Relaxed surfaces of SrLaO (C2/m)

Miller indices refer to the conventional cell with roughly a = 26.3 Å, b = 4.2 Å, c = 8.2 Å, beta = 92.7°. A slab's termination, or an adsorbate's site, needn't be the most stable one. Unless it was free, the lattice is the bulk crystal's, which may come from another functional.

A (100) slab (4 La, 4 O and 4 Sr atoms, net moment 2.7 μB), relaxed in RPBE with the first 4 atoms held:
12
Lattice="4.2351 0 0 0 8.3317 0 0 0 25.3712" pbc="T T F"
Sr 0 0.636 6.785
Sr 2.118 4.854 6.823
Sr 2.118 2.266 10.185
Sr 0 6.461 10.356
La 2.118 0.158 14.003
La 2.118 4.34 13.998
O 0 0.158 15.141
O 0 4.338 15.137
O 2.118 2.249 15.16
O 2.118 6.411 15.177
La 0 2.248 16.306
La 0 6.414 16.324

A (100) slab with H added as an adsorbate (1 H, 8 La, 8 O and 8 Sr atoms, net moment 4 μB), relaxed in RPBE with the first 8 atoms held:
25
Lattice="-8.4703 0 0 -4.2351 -8.3317 0 0 0 25.3712" pbc="T T F"
Sr -8.47 -7.696 6.785
Sr -4.235 -7.696 6.785
Sr -6.353 -3.478 6.823
Sr -2.118 -3.478 6.823
Sr -10.588 -6.065 10.185
Sr -6.353 -6.065 10.185
Sr -8.47 -1.871 10.356
Sr -4.235 -1.871 10.356
La -10.567 -8.182 13.974
La -6.392 -8.183 13.976
La -6.378 -4.01 14.041
La -2.143 -3.994 14.041
O -4.224 -8.183 14.985
O -8.466 -8.18 15.206
O -10.594 -6.101 15.165
O -6.375 -6.117 15.2
O -8.498 -4.004 15.169
O -4.263 -4.006 15.171
O -6.36 -1.92 15.184
O -2.139 -1.904 15.219
La -4.264 -6.199 16.337
La -8.514 -6.064 16.306
La -4.279 -1.955 16.322
La -8.499 -1.82 16.353
H -5.368 -8.172 17.453

A (100) slab with H added as an adsorbate (1 H, 8 La, 8 O and 8 Sr atoms, net moment 5 μB), relaxed in RPBE with the first 20 atoms held:
25
Lattice="-8.4703 0 0 -4.2351 -8.3317 0 0 0 25.3712" pbc="T T F"
La -8.47 -6.095 6.586
La -4.235 -6.095 6.586
La -8.47 -1.923 6.576
La -4.235 -1.923 6.576
O -10.588 -6.094 7.733
O -6.353 -6.094 7.733
O -6.353 -1.925 7.725
O -2.118 -1.925 7.725
O -8.47 -8.178 7.762
O -4.235 -8.178 7.762
O -8.47 -4.005 7.756
O -4.235 -4.005 7.756
La -10.588 -8.176 8.903
La -6.353 -8.176 8.903
La -6.353 -4.006 8.892
La -2.118 -4.006 8.892
Sr -8.47 -1.871 12.515
Sr -4.235 -1.871 12.515
Sr -10.588 -6.065 12.686
Sr -6.353 -6.065 12.686
H -4.235 -7.449 13.334
Sr -4.235 -7.656 15.766
Sr -6.347 -3.445 16.049
Sr -2.123 -3.445 16.049
Sr -8.47 -7.688 16.131

A (100) slab with H added as an adsorbate (1 H, 8 La, 8 O and 8 Sr atoms, net moment 3.3 μB), relaxed in RPBE with the first 20 atoms held:
25
Lattice="-8.4703 0 0 -4.2351 -8.3317 0 0 0 25.3712" pbc="T T F"
La -8.47 -6.095 6.586
La -4.235 -6.095 6.586
La -8.47 -1.923 6.576
La -4.235 -1.923 6.576
O -10.588 -6.094 7.733
O -6.353 -6.094 7.733
O -6.353 -1.925 7.725
O -2.118 -1.925 7.725
O -8.47 -8.178 7.762
O -4.235 -8.178 7.762
O -8.47 -4.005 7.756
O -4.235 -4.005 7.756
La -10.588 -8.176 8.903
La -6.353 -8.176 8.903
La -6.353 -4.006 8.892
La -2.118 -4.006 8.892
Sr -8.47 -1.871 12.515
Sr -4.235 -1.871 12.515
Sr -10.588 -6.065 12.686
Sr -6.353 -6.065 12.686
Sr -4.235 -7.96 16.122
Sr -8.47 -7.645 16.06
Sr -6.437 -3.393 16.071
Sr -2.033 -3.393 16.071
H -8.47 -2.107 16.751

A (100) slab with OH added as an adsorbate (1 H, 8 La, 9 O and 8 Sr atoms, net moment 3.8 μB), relaxed in RPBE with the first 20 atoms held:
26
Lattice="-8.4703 0 0 -4.2351 -8.3317 0 0 0 25.3712" pbc="T T F"
La -8.47 -6.095 6.586
La -4.235 -6.095 6.586
La -8.47 -1.923 6.576
La -4.235 -1.923 6.576
O -10.588 -6.094 7.733
O -6.353 -6.094 7.733
O -6.353 -1.925 7.725
O -2.118 -1.925 7.725
O -8.47 -8.178 7.762
O -4.235 -8.178 7.762
O -8.47 -4.005 7.756
O -4.235 -4.005 7.756
La -10.588 -8.176 8.903
La -6.353 -8.176 8.903
La -6.353 -4.006 8.892
La -2.118 -4.006 8.892
Sr -8.47 -1.871 12.515
Sr -4.235 -1.871 12.515
Sr -10.588 -6.065 12.686
Sr -6.353 -6.065 12.686
Sr -8.47 -7.625 16.073
Sr -6.448 -3.381 16.109
Sr -2.023 -3.381 16.109
Sr -4.235 -7.998 16.159
O -8.47 -2.121 17.017
H -8.47 -2.109 17.993

A (100) slab with OH added as an adsorbate (1 H, 8 La, 9 O and 8 Sr atoms, net moment 3.9 μB), relaxed in RPBE with the first 8 atoms held:
26
Lattice="-8.4703 0 0 -4.2351 -8.3317 0 0 0 25.3712" pbc="T T F"
Sr -8.47 -7.696 6.785
Sr -4.235 -7.696 6.785
Sr -6.353 -3.478 6.823
Sr -2.118 -3.478 6.823
Sr -10.588 -6.065 10.185
Sr -6.353 -6.065 10.185
Sr -8.47 -1.871 10.356
Sr -4.235 -1.871 10.356
La -10.553 -8.177 13.933
La -6.369 -8.177 13.939
La -6.329 -3.985 14.029
La -2.094 -4.008 14.029
O -4.236 -8.178 14.979
O -8.445 -3.997 15.145
O -4.21 -4.001 15.146
O -8.472 -8.174 15.169
O -10.571 -6.13 15.199
O -6.343 -6.108 15.158
O -6.337 -1.881 15.216
O -2.107 -1.902 15.174
La -4.213 -6.201 16.344
La -8.425 -6.058 16.273
La -4.19 -1.949 16.286
La -8.448 -1.808 16.361
O -12.015 -8.164 17.732
H -11.933 -8.159 18.699

A (100) slab with OH added as an adsorbate (1 H, 8 La, 9 O and 8 Sr atoms, net moment 3.7 μB), relaxed in RPBE with the first 20 atoms held:
26
Lattice="-8.4703 0 0 -4.2351 -8.3317 0 0 0 25.3712" pbc="T T F"
La -8.47 -6.095 6.586
La -4.235 -6.095 6.586
La -8.47 -1.923 6.576
La -4.235 -1.923 6.576
O -10.588 -6.094 7.733
O -6.353 -6.094 7.733
O -6.353 -1.925 7.725
O -2.118 -1.925 7.725
O -8.47 -8.178 7.762
O -4.235 -8.178 7.762
O -8.47 -4.005 7.756
O -4.235 -4.005 7.756
La -10.588 -8.176 8.903
La -6.353 -8.176 8.903
La -6.353 -4.006 8.892
La -2.118 -4.006 8.892
Sr -8.47 -1.871 12.515
Sr -4.235 -1.871 12.515
Sr -10.588 -6.065 12.686
Sr -6.353 -6.065 12.686
Sr -2.114 -3.546 15.997
Sr -8.58 -7.795 16.174
Sr -4.12 -7.795 16.176
Sr -6.35 -3.113 16.165
O -6.349 -0.72 17.128
H -6.348 -0.737 18.105

A (100) slab with N added as an adsorbate (8 La, 1 N, 8 O and 8 Sr atoms, net moment 1.8 μB), relaxed in RPBE with the first 8 atoms held:
25
Lattice="-8.4703 0 0 -4.2351 -8.3317 0 0 0 25.3712" pbc="T T F"
Sr -8.47 -7.696 6.785
Sr -4.235 -7.696 6.785
Sr -6.353 -3.478 6.823
Sr -2.118 -3.478 6.823
Sr -10.588 -6.065 10.185
Sr -6.353 -6.065 10.185
Sr -8.47 -1.871 10.356
Sr -4.235 -1.871 10.356
La -10.656 -8.187 14.044
La -6.376 -8.186 14.046
La -6.4 -4.005 14.119
La -2.163 -4.003 14.119
O -8.516 -8.19 14.81
O -4.281 -4.118 15.108
O -8.517 -3.899 15.114
O -10.678 -6.128 15.263
O -6.355 -6.128 15.265
O -6.442 -1.902 15.286
O -2.12 -1.902 15.287
O -4.281 -8.182 15.359
La -4.281 -6.027 16.331
La -8.516 -1.999 16.348
La -8.517 -6.367 16.592
La -4.282 -1.659 16.609
N -8.52 -8.173 17.716

A (100) slab with N added as an adsorbate (8 La, 1 N, 8 O and 8 Sr atoms, net moment 1.6 μB), relaxed in RPBE with the first 20 atoms held:
25
Lattice="-8.4703 0 0 -4.2351 -8.3317 0 0 0 25.3712" pbc="T T F"
La -8.47 -6.095 6.586
La -4.235 -6.095 6.586
La -8.47 -1.923 6.576
La -4.235 -1.923 6.576
O -10.588 -6.094 7.733
O -6.353 -6.094 7.733
O -6.353 -1.925 7.725
O -2.118 -1.925 7.725
O -8.47 -8.178 7.762
O -4.235 -8.178 7.762
O -8.47 -4.005 7.756
O -4.235 -4.005 7.756
La -10.588 -8.176 8.903
La -6.353 -8.176 8.903
La -6.353 -4.006 8.892
La -2.118 -4.006 8.892
Sr -8.47 -1.871 12.515
Sr -4.235 -1.871 12.515
Sr -10.588 -6.065 12.686
Sr -6.353 -6.065 12.686
N -6.35 -5.86 15.14
Sr -6.353 -8.138 15.817
Sr -8.237 -4.629 15.889
Sr -4.461 -4.633 15.891
Sr -6.353 -0.386 16.091

A (100) slab (8 La, 8 O and 8 Sr atoms, net moment 5 μB), relaxed in RPBE with the first 8 atoms held:
24
Lattice="-8.4703 0 0 -4.2351 -8.3317 0 0 0 25.3712" pbc="T T F"
Sr -8.47 -7.696 6.785
Sr -4.235 -7.696 6.785
Sr -6.353 -3.478 6.823
Sr -2.118 -3.478 6.823
Sr -10.588 -6.065 10.185
Sr -6.353 -6.065 10.185
Sr -8.47 -1.871 10.356
Sr -4.235 -1.871 10.356
La -10.618 -8.163 13.98
La -6.378 -8.163 13.98
La -6.38 -3.982 13.981
La -2.145 -3.982 13.981
O -8.498 -8.161 15.116
O -4.263 -8.161 15.126
O -10.613 -6.075 15.141
O -6.383 -6.074 15.14
O -8.498 -3.979 15.118
O -4.263 -3.991 15.119
O -6.378 -1.907 15.159
O -2.148 -1.908 15.159
La -8.498 -6.076 16.286
La -4.263 -6.073 16.292
La -8.498 -1.907 16.307
La -4.263 -1.904 16.302

A (100) slab (4 La, 4 O and 4 Sr atoms, net moment 0.8 μB), relaxed in r2SCAN+rVV10 with the first 4 atoms held:
12
Lattice="4.1572 0 0 0 8.1781 0 0 0 25.2981" pbc="T T F"
Sr 2.079 2.301 11.368
Sr 0 6.422 11.589
La 2.079 0.255 15.111
La 2.079 4.383 15.134
Sr 0 0.628 8.043
Sr 2.079 4.863 8.084
O 0 0.271 16.274
O 2.079 2.316 16.294
O 0 4.368 16.291
O 2.079 6.413 16.343
La 0 2.313 17.456
La 0 6.414 17.483

A (20-1) slab (8 La, 8 O and 8 Sr atoms, net moment 1 μB), relaxed in r2SCAN+rVV10:
24
Lattice="4.1572 0 0 2.0786 15.2546 0 0 0 28.0114" pbc="T T F"
O 4.157 11.275 7.855
La 2.079 12.176 8.315
Sr 4.157 1.113 8.914
La 4.157 9.217 8.963
Sr 2.079 5.018 9.313
O 2.079 10.186 9.5
O 4.157 9.204 11.3
La 2.079 10.218 11.899
Sr 4.157 14.147 11.954
Sr 4.157 2.834 12.526
La 4.157 7.16 12.528
O 2.079 8.16 13.104
O 4.157 7.095 14.907
La 2.079 8.095 15.483
Sr 2.079 12.421 15.485
Sr 2.079 1.107 16.057
La 4.157 5.036 16.112
O 2.079 6.051 16.712
O 4.157 5.069 18.512
Sr 4.157 10.237 18.699
La 2.079 6.038 19.048
Sr 2.079 14.142 19.097
La 4.157 3.078 19.696
O 2.079 3.98 20.157

A (311) slab (16 La, 16 O and 16 Sr atoms, net moment 3.4 μB), relaxed in r2SCAN+rVV10 with the first 18 atoms held:
48
Lattice="9.1741 0 0 2.3816 14.3938 0 0 0 29.1201" pbc="T T F"
Sr 6.516 9.45 12.136
Sr 1.957 9.647 12.237
O 0.507 0.344 12.443
La 4.692 13.25 12.791
La 5.075 1.375 12.885
O 9.299 14.338 13.279
O 6.53 13.95 14.119
La 8.372 12.52 14.513
La 8.755 0.644 14.607
O 3.766 13.551 14.955
Sr 2.317 4.248 15.16
Sr 6.931 4.445 15.262
Sr 4.632 7.96 15.529
Sr 9.247 8.157 15.631
O 10.179 13.248 15.836
La 2.808 11.761 16.184
La 5.573 14.279 16.278
O 7.415 12.849 16.673
La 3.49 3.624 7.984
O 5.194 2.286 8.237
Sr 6.223 7.212 8.588
Sr 1.694 7.332 8.731
Sr 8.559 10.884 8.899
Sr 4.051 10.993 8.971
O 2.539 2.019 9.052
La 4.198 0.433 9.382
La 6.972 2.885 9.569
O 8.679 1.538 10.025
O 6.001 1.061 10.716
La 1.429 2.141 11.113
La 10.267 14.055 11.108
O 3.261 0.616 11.511
Sr 4.213 5.678 11.789
Sr 8.786 5.904 12.02
O 4.644 12.492 17.551
La 6.543 11.034 17.982
La 9.219 13.553 17.992
O 11.1 12.109 18.38
Sr 9.404 2.778 18.482
Sr 4.832 2.956 18.531
Sr 2.596 6.565 18.789
Sr 7.152 6.691 18.959
O 8.423 11.707 19.106
La 10.102 10.322 19.546
La 3.729 12.752 19.667
O 5.388 11.192 20.02
O 2.76 10.902 20.843
La 4.482 9.568 21.076

A (310) slab (12 La, 12 O and 12 Sr atoms, net moment 3.7 μB), relaxed in r2SCAN+rVV10 with the first 12 atoms held:
36
Lattice="8.1781 0 0 -0.4982 14.581 0 0 0 25.4908" pbc="T T F"
Sr 2.301 14.307 11.578
O 0.771 5.033 11.79
O 4.864 5.076 11.81
Sr 0.76 10.211 11.939
La 2.798 6.117 12.302
La 6.927 6.138 12.312
La 0.753 3.109 13.179
La 4.882 3.13 13.189
Sr 6.422 13.618 13.551
O 2.816 4.171 13.681
O 6.909 4.214 13.701
Sr 4.88 9.522 13.913
Sr 3.039 1.351 8.061
O 0.774 6.854 8.154
O 4.867 6.941 8.177
Sr 0.751 11.917 8.326
La 2.794 7.843 8.544
La 6.935 7.851 8.556
La 0.781 4.886 9.414
La 4.865 4.944 9.433
Sr 7.054 0.839 9.775
O 2.806 5.966 9.927
O 6.923 5.967 9.922
Sr 4.819 11.367 10.09
Sr 2.362 12.461 15.401
O 0.757 3.28 15.569
O 4.874 3.281 15.564
Sr 0.626 8.408 15.716
La 2.815 4.303 16.057
La 6.899 4.361 16.077
La 0.745 1.396 16.935
La 4.886 1.404 16.947
Sr 6.431 11.912 17.165
O 2.813 2.306 17.313
O 6.906 2.393 17.336
Sr 4.64 7.896 17.43

A (910) slab (20 La, 20 O and 20 Sr atoms, net moment 0.6 μB), relaxed in r2SCAN+rVV10 with the first 27 atoms held:
60
Lattice="8.1781 0 0 -0.4982 22.8842 0 0 0 29.6015" pbc="T T F"
Sr 1.803 19.539 12.204
O 0.273 4.568 12.609
O 4.366 4.595 12.648
La 0.255 2.209 12.87
La 4.383 2.223 12.889
Sr 0.262 12.398 12.895
La 2.3 5.258 13.589
La 6.428 5.272 13.608
Sr 5.923 17.967 13.582
O 2.318 2.885 13.83
O 6.41 2.913 13.869
Sr 4.382 10.826 14.273
Sr 1.803 16.141 14.598
O 0.273 1.169 15.003
O 4.366 1.197 15.042
Sr 0.262 8.999 15.29
La -0.243 21.695 15.264
La 3.885 21.708 15.283
La 2.3 1.86 15.983
La 6.428 1.873 16.002
Sr 5.923 14.569 15.976
O 1.819 22.371 16.224
O 5.912 22.399 16.263
Sr 4.382 7.428 16.668
Sr 1.803 12.742 16.993
O -0.225 20.655 17.397
O 3.868 20.683 17.436
O 0.257 11.496 8.109
O 4.338 11.465 8.088
La 0.258 9.185 8.262
La 4.341 9.17 8.273
La 2.307 12.165 8.945
La 6.373 12.161 8.924
O 2.296 9.815 9.188
O 6.394 9.815 9.18
Sr 4.224 16.977 9.574
O 0.259 8.05 10.293
O 4.346 8.035 10.301
La 0.265 5.656 10.503
La 4.358 5.65 10.53
Sr 0.096 15.88 10.65
La 2.301 8.71 11.339
La 6.396 8.708 11.33
Sr 5.876 21.282 11.301
O 2.305 6.322 11.453
O 6.407 6.323 11.459
Sr 4.363 14.043 12.074
Sr 0.303 5.536 17.725
La -0.236 18.338 17.73
La 3.879 18.359 17.724
Sr 6.007 11.024 18.245
La 1.798 21.352 18.34
La 5.935 21.362 18.365
O 1.819 19.01 18.506
O 5.913 19.03 18.548
Sr 4.406 3.809 19.046
Sr 1.834 9.268 19.425
Sr 0.277 2.047 19.996
Sr 5.957 7.448 20.594
Sr 1.758 5.781 21.585

A (10 0 -1) slab (20 La, 20 O and 20 Sr atoms, net moment 2.8 μB), relaxed in r2SCAN+rVV10 with the first 36 atoms held:
60
Lattice="4.1572 0 0 2.0786 42.4885 0 0 0 31.742" pbc="T T F"
La 4.157 6.325 12.181
La 2.079 12.839 12.496
O 4.157 8.624 12.691
Sr 2.079 23.762 12.894
O 2.079 6.671 13.298
Sr 4.157 34.102 13.252
La 4.157 2.393 13.439
La 2.079 8.996 13.774
O 4.157 4.718 13.916
Sr 4.157 19.776 13.962
Sr 2.079 30.117 14.319
O 2.079 2.766 14.522
La 2.079 41.039 14.717
La 2.079 5.064 15.033
O 4.157 0.849 15.228
Sr 2.079 15.987 15.431
Sr 4.157 26.327 15.789
O 4.157 41.385 15.835
La 2.079 37.107 15.976
La 2.079 1.222 16.311
Sr 4.157 12.001 16.499
O 2.079 39.432 16.453
Sr 2.079 22.342 16.856
O 4.157 37.479 17.059
La 2.079 33.264 17.254
La 4.157 39.778 17.57
O 2.079 35.563 17.765
Sr 2.079 8.212 17.968
Sr 4.157 18.553 18.326
O 4.157 33.611 18.372
La 2.079 29.333 18.513
La 4.157 35.935 18.848
Sr 4.157 4.227 19.035
O 2.079 31.657 18.99
Sr 2.079 14.567 19.393
O 4.157 29.705 19.596
Sr 2.079 38.712 8.084
Sr 4.157 35.047 9.173
Sr 2.079 31.368 10.456
Sr 4.157 41.432 10.856
La 4.157 10.23 10.96
O 4.157 12.455 11.556
Sr 4.157 27.503 11.669
Sr 2.079 37.742 11.89
O 2.079 10.574 11.955
La 2.079 25.444 19.733
La 4.157 32.013 20.098
O 2.079 27.75 20.281
Sr 4.157 10.836 20.671
O 4.157 25.78 20.854
La 2.079 21.509 20.951
La 4.157 28.105 21.354
O 2.079 23.826 21.496
Sr 2.079 7.094 21.714
O 4.157 21.858 22.089
La 2.079 17.641 22.229
La 4.157 24.189 22.57
O 2.079 19.911 22.769
O 4.157 18.016 23.19
La 4.157 20.24 23.764

A (201) slab (8 La, 8 O and 8 Sr atoms, net moment 1.6 μB), relaxed in r2SCAN+rVV10 with the first 12 atoms held:
24
Lattice="4.1572 0 0 2.0786 15.7797 0 0 0 27.5782" pbc="T T F"
O 4.157 0.548 11.206
La 4.157 15.341 11.835
Sr 2.079 6.727 12.052
Sr 2.079 11.259 12.082
La 4.157 2.645 12.299
O 2.079 1.659 12.927
O 4.157 2.759 14.651
La 2.079 1.812 15.295
Sr 4.157 9.143 15.32
Sr 4.157 13.34 15.645
La 4.157 4.892 15.669
O 2.079 3.945 16.313
O 2.079 14.048 7.901
La 4.157 13.165 8.408
Sr 4.157 4.773 8.809
La 4.157 0.39 8.855
Sr 4.157 8.959 9.031
O 4.157 15.258 9.44
O 4.157 5.02 18.077
Sr 2.079 11.046 18.559
Sr 2.079 15.587 18.596
La 2.079 4.084 18.663
La 4.157 7.089 19.166
O 2.079 6.207 19.638

A (51-1) slab (24 La, 24 O and 24 Sr atoms, net moment 0.2 μB), relaxed in r2SCAN+rVV10:
72
Lattice="9.1741 0 0 4.0205 15.9819 0 0 0 33.4146" pbc="T T F"
O 6.209 7.186 7.955
La 4.533 5.763 8.07
O 3.556 7.579 8.726
La 5.201 9.187 8.762
Sr 11.109 13.919 8.986
Sr 6.491 13.808 9.185
Sr 7.29 2.288 9.359
La 7.996 6.812 9.36
Sr 2.607 2.275 9.605
O 9.694 8.236 9.571
O 7.012 8.813 10.155
La 8.905 10.267 10.309
La 2.435 7.807 10.767
O 4.287 9.359 10.888
O 10.706 9.837 11.746
La 3.343 11.337 11.853
Sr 8.988 15.869 11.98
Sr 5.299 4.514 12.132
Sr 4.33 15.793 12.15
La 6.084 8.857 12.358
Sr 9.755 4.392 12.468
O 7.927 10.346 12.468
O 5.164 10.839 13.273
La 6.985 12.347 13.392
La 9.768 9.895 13.924
O 11.573 11.412 14.026
O 8.811 11.885 14.815
Sr 2.98 2.001 14.896
La 10.635 13.413 14.9
Sr 7.513 1.927 15.137
Sr 3.342 6.52 15.193
Sr 7.804 6.423 15.444
La 4.21 10.93 15.472
O 6.037 12.442 15.561
O 3.271 12.933 16.347
La 5.08 14.456 16.417
La 7.869 12.005 16.998
O 9.679 13.528 17.068
O 6.913 14.02 17.854
La 8.74 15.531 17.942
Sr 1.125 4.057 17.97
Sr 5.587 3.96 18.222
Sr 10.59 8.553 18.277
Sr 5.949 8.478 18.518
La 11.488 13.049 18.515
O 4.139 14.577 18.599
O 10.551 15.049 19.388
La 8.335 0.584 19.491
La 5.964 14.115 20.022
O 7.786 15.623 20.142
O 1.003 0.134 20.947
Sr 8.348 6.087 20.946
La 2.845 1.622 21.056
Sr 3.63 5.966 21.283
Sr 8.62 10.669 21.265
Sr 3.961 10.593 21.435
La 9.606 15.125 21.561
O 7.397 0.642 21.669
O 4.642 1.121 22.527
La 6.495 2.673 22.647
La 9.199 0.213 23.106
O 1.917 1.666 23.259
O 8.409 2.243 23.844
Sr 6.322 8.205 23.81
La 0.933 3.668 24.054
Sr 10.813 8.191 24.056
Sr 6.458 12.654 24.23
Sr 11.015 12.542 24.429
La 3.728 1.293 24.653
O 5.373 2.901 24.689
La 4.396 4.716 25.345
O 2.72 3.294 25.459

A (910) slab (20 La, 20 O and 20 Sr atoms, net moment 1.1 μB), relaxed in r2SCAN+rVV10 with the first 23 atoms held:
60
Lattice="8.1781 0 0 -0.4982 22.8842 0 0 0 28.5851" pbc="T T F"
Sr 1.803 19.539 12.204
O 0.273 4.568 12.609
O 4.366 4.595 12.648
La 0.255 2.209 12.87
La 4.383 2.223 12.889
Sr 0.262 12.398 12.895
La 2.3 5.258 13.589
La 6.428 5.272 13.608
Sr 5.923 17.967 13.582
O 2.318 2.885 13.83
O 6.41 2.913 13.869
Sr 4.382 10.826 14.273
Sr 1.803 16.141 14.598
O 0.273 1.169 15.003
O 4.366 1.197 15.042
Sr 0.262 8.999 15.29
La -0.243 21.695 15.264
La 3.885 21.708 15.283
La 2.3 1.86 15.983
La 6.428 1.873 16.002
Sr 5.923 14.569 15.976
O 1.819 22.371 16.224
O 5.912 22.399 16.263
O 0.26 11.439 8.045
O 4.338 11.438 8.073
La 0.243 9.128 8.235
La 4.36 9.13 8.252
Sr 0.161 19.158 8.418
La 6.391 12.126 8.843
La 2.289 12.121 8.876
O 2.297 9.777 9.149
O 6.396 9.8 9.175
Sr 4.208 17.319 9.47
Sr 2.319 0.008 9.857
O 0.263 8.022 10.291
O 4.352 8.035 10.318
La 0.259 5.665 10.48
La 4.368 5.671 10.504
Sr 0.138 15.757 10.682
Sr 5.89 21.373 11.132
La 2.296 8.7 11.319
La 6.408 8.7 11.33
O 2.309 6.287 11.434
O 6.406 6.303 11.462
Sr 4.323 14.112 11.997
Sr 4.491 7.391 16.549
Sr 1.913 12.937 17.161
O -0.228 20.656 17.421
O 3.874 20.694 17.483
Sr 0.241 5.451 17.682
La -0.233 18.313 17.727
La 3.883 18.337 17.694
Sr 6.061 11.073 18.227
La 1.797 21.319 18.339
La 5.939 21.327 18.367
O 1.825 19.008 18.488
O 5.911 19.023 18.538
Sr 4.264 4.126 18.961
Sr 2.037 9.052 19.298
Sr 6.129 7.688 20.411

A (511) slab (16 La, 16 O and 16 Sr atoms, net moment 1 μB), relaxed in r2SCAN+rVV10 with the first 18 atoms held:
48
Lattice="9.1741 0 0 4.2654 16.2416 0 0 0 27.2333" pbc="T T F"
O 7.916 0.264 11.836
La 4.849 15.024 11.923
Sr 10.284 10.354 11.964
Sr 5.724 10.525 12.104
La 3.349 1.226 12.541
O 9.418 15.941 12.57
La 8.46 13.933 13.398
O 6.656 15.46 13.369
Sr 6.084 4.634 13.835
La 6.959 0.135 14.016
Sr 1.525 4.806 13.975
O 13.066 14.895 14.103
O 10.298 14.34 14.843
La 12.14 12.859 14.93
Sr 8.4 8.188 14.971
Sr 3.841 8.36 15.112
La 5.73 15.302 15.548
O 7.534 13.775 15.578
Sr 10.202 8.877 8.039
O 3.397 3.126 8.214
Sr 5.611 8.635 8.157
La 1.692 4.513 8.277
La 2.42 1.076 8.936
O 0.757 2.679 8.946
Sr 3.342 12.419 9.05
Sr 7.855 12.58 9.145
La 5.231 3.419 9.59
O 6.896 1.95 9.718
O 4.233 1.396 10.333
La 10.369 16.141 10.391
O 1.507 0.813 11.046
La 8.795 2.334 10.961
Sr 8.059 6.803 10.982
Sr 3.416 6.949 11.154
O 4.784 13.302 16.428
La 6.641 11.743 16.502
Sr 4.041 2.484 16.827
Sr 8.585 2.548 17.01
La 9.339 14.207 17.003
O 11.228 12.756 17.132
O 8.558 12.173 17.719
Sr 6.417 6.085 17.795
Sr 1.786 6.21 17.948
La 10.241 10.719 17.887
O 5.505 11.486 18.542
La 3.863 13.084 18.529
La 4.559 9.652 19.184
O 12.046 11.072 19.281

A (10 0 1) slab (20 La, 20 O and 20 Sr atoms, net moment 3.8 μB), relaxed in r2SCAN+rVV10 with the first 38 atoms held:
60
Lattice="4.1572 0 0 2.0786 43.4369 0 0 0 32.5463" pbc="T T F"
O 2.079 27.382 12.416
Sr 4.157 1.007 12.689
Sr 4.157 12.267 12.783
O 4.157 29.329 13.056
La 2.079 33.566 13.153
La 4.157 27.011 13.525
O 2.079 31.268 13.704
Sr 2.079 16.2 13.804
Sr 2.079 4.866 14.15
O 4.157 33.236 14.25
La 2.079 37.493 14.428
La 4.157 30.937 14.8
O 2.079 35.175 14.898
Sr 4.157 8.8 15.17
Sr 4.157 20.059 15.265
O 4.157 37.121 15.537
La 2.079 41.359 15.635
La 4.157 34.803 16.007
O 2.079 39.06 16.185
Sr 2.079 23.993 16.285
Sr 2.079 12.659 16.631
O 4.157 41.028 16.731
La 4.157 1.848 16.91
La 4.157 38.73 17.282
O 2.079 42.967 17.379
Sr 4.157 16.592 17.652
Sr 4.157 27.852 17.746
O 2.079 1.477 18.019
La 4.157 5.714 18.116
La 4.157 42.596 18.488
O 4.157 3.416 18.667
Sr 2.079 31.786 18.767
Sr 2.079 20.451 19.113
O 2.079 5.384 19.213
La 4.157 9.641 19.391
La 2.079 3.086 19.763
O 4.157 7.323 19.861
Sr 4.157 24.385 20.133
Sr 2.079 40.513 8.092
Sr 2.079 0.755 9.011
Sr 4.157 4.422 10.34
Sr 2.079 37.006 10.388
Sr 2.079 8.259 11.534
Sr 4.157 40.638 11.716
La 2.079 29.637 12.006
O 2.079 9.291 20.496
La 4.157 13.549 20.557
La 2.079 6.973 20.968
O 4.157 11.249 21.139
Sr 2.079 28.06 21.302
O 2.079 13.23 21.686
La 4.157 17.506 21.724
La 2.079 10.908 22.22
O 4.157 15.198 22.297
O 2.079 17.171 22.861
La 4.157 21.408 23.037
La 2.079 14.841 23.374
O 4.157 19.126 23.528
O 2.079 21.023 23.992
La 2.079 18.788 24.53

A (510) slab (16 La, 16 O and 16 Sr atoms, net moment 0.4 μB), relaxed in r2SCAN+rVV10 with the first 22 atoms held:
48
Lattice="8.1781 0 0 -0.4982 16.7849 0 0 0 27.4931" pbc="T T F"
O 0.273 10.346 11.274
O 4.366 10.384 11.304
Sr 6.422 4.107 11.649
La 2.3 11.288 12.017
La 6.428 11.306 12.031
La 0.255 8.16 12.198
La 4.383 8.178 12.212
Sr 0.262 15.359 12.58
O 2.318 9.082 12.925
O 6.41 9.119 12.954
Sr 2.301 2.647 13.144
Sr 4.382 14.245 14.349
O 0.273 7.772 14.539
O 4.366 7.81 14.568
Sr 6.422 1.533 14.913
La 2.3 8.713 15.281
La 6.428 8.732 15.295
La 0.255 5.586 15.462
La 4.383 5.604 15.476
Sr 0.262 12.784 15.844
O 2.318 6.508 16.189
O 6.41 6.545 16.219
Sr 4.811 2.112 8.071
O 0.265 12.977 8.147
O 4.356 12.962 8.181
Sr 6.367 6.691 8.495
La 6.399 13.855 8.749
La 2.308 13.835 8.784
La 0.246 10.776 8.948
La 4.383 10.771 8.973
Sr 0.628 1.229 9.423
O 2.31 11.631 9.63
O 6.411 11.69 9.67
Sr 2.35 5.303 9.815
Sr 4.35 16.676 11.267
Sr 2.334 0.216 16.226
Sr 4.334 11.589 17.678
O 0.272 5.202 17.823
O 4.373 5.26 17.863
Sr 6.056 15.663 18.07
La 2.301 6.121 18.52
La 6.438 6.116 18.545
La 0.285 3.037 18.744
La 4.375 3.057 18.709
Sr 0.316 10.201 18.998
O 2.328 3.93 19.312
O 6.418 3.915 19.346
Sr 1.872 14.78 19.422
